Relaxed crystal structures

KSrRuO4 (P4/nmm), relaxed in r2SCAN:
{"group": "P4/nmm", "origin": 2, "cell": {"a": 3.885, "c": 13.027}, "sites": [["Sr", "2c", 0.25, 0.25, 0.8988], ["K", "2c", 0.25, 0.25, 0.598], ["Ru", "2c", 0.25, 0.25, 0.2464], ["O", "4f", 0.75, 0.25, 0.2357], ["O", "2c", 0.25, 0.25, 0.0878], ["O", "2c", 0.25, 0.25, 0.3884]]}

SrBiRuO6 (P-31m), relaxed in r2SCAN:
{"group": "P-31m", "cell": {"a": 5.386, "c": 10.619}, "sites": [["Sr", "2e", 0, 0, 0.2373], ["Ru", "2c", "1/3", "2/3", 0], ["Bi", "2d", "1/3", "2/3", 0.5], ["O", "6k", 0.6162, 0, 0.0961], ["O", "6k", 0.3645, 0, 0.3878]]}

SrBiRuO6 (P-31m), relaxed in r2SCAN:
{"group": "P-31m", "cell": {"a": 5.367, "c": 10.766}, "sites": [["Sr", "2e", 0, 0, 0.24], ["Ru", "2c", "1/3", "2/3", 0], ["Bi", "2d", "1/3", "2/3", 0.5], ["O", "6k", 0.6248, 0, 0.0963], ["O", "6k", 0.3643, 0, 0.389]]}

SrRuNbO6 (P-31m), relaxed in r2SCAN:
{"group": "P-31m", "cell": {"a": 5.27, "c": 10.535}, "sites": [["Sr", "2e", 0, 0, 0.2461], ["Ru", "2c", "1/3", "2/3", 0], ["Nb", "2d", "1/3", "2/3", 0.5], ["O", "6k", 0.6194, 0, 0.0988], ["O", "6k", 0.3801, 0, 0.3953]]}

Sr2InRuO6 (P21/c), relaxed in r2SCAN:
{"group": "P2_1/n", "cell": {"a": 5.688, "b": 5.699, "c": 8.039, "beta": 90.19}, "sites": [["Sr", "4e", 0.9941, 0.0304, 0.2503], ["In", "2c", 0, 0.5, 0], ["Ru", "2b", 0.5, 0, 0], ["O", "4e", 0.0675, 0.4871, 0.2619], ["O", "4e", 0.703, 0.2729, 0.036], ["O", "4e", 0.2284, 0.2051, 0.9651]]}

SrRu2O6 (Pmn21), relaxed in r2SCAN:
{"group": "Pmn2_1", "cell": {"a": 7.637, "b": 5.401, "c": 5.412}, "sites": [["Sr", "2a", 0, 0.7601, 0.99], ["Ru", "4b", 0.2501, 0.749, 0.4914], ["O", "2a", 0, 0.2499, 0.0401], ["O", "2a", 0, 0.7484, 0.4508], ["O", "4b", 0.2264, 0.0204, 0.7215], ["O", "4b", 0.2286, 0.5171, 0.759]]}

SrRuSbO6 (P-31m), relaxed in r2SCAN:
{"group": "P-31m", "cell": {"a": 5.257, "c": 10.636}, "sites": [["Sr", "2e", 0, 0, 0.2448], ["Ru", "2c", "1/3", "2/3", 0], ["Sb", "2d", "1/3", "2/3", 0.5], ["O", "6k", 0.6197, 0, 0.0982], ["O", "6k", 0.3758, 0, 0.3957]]}
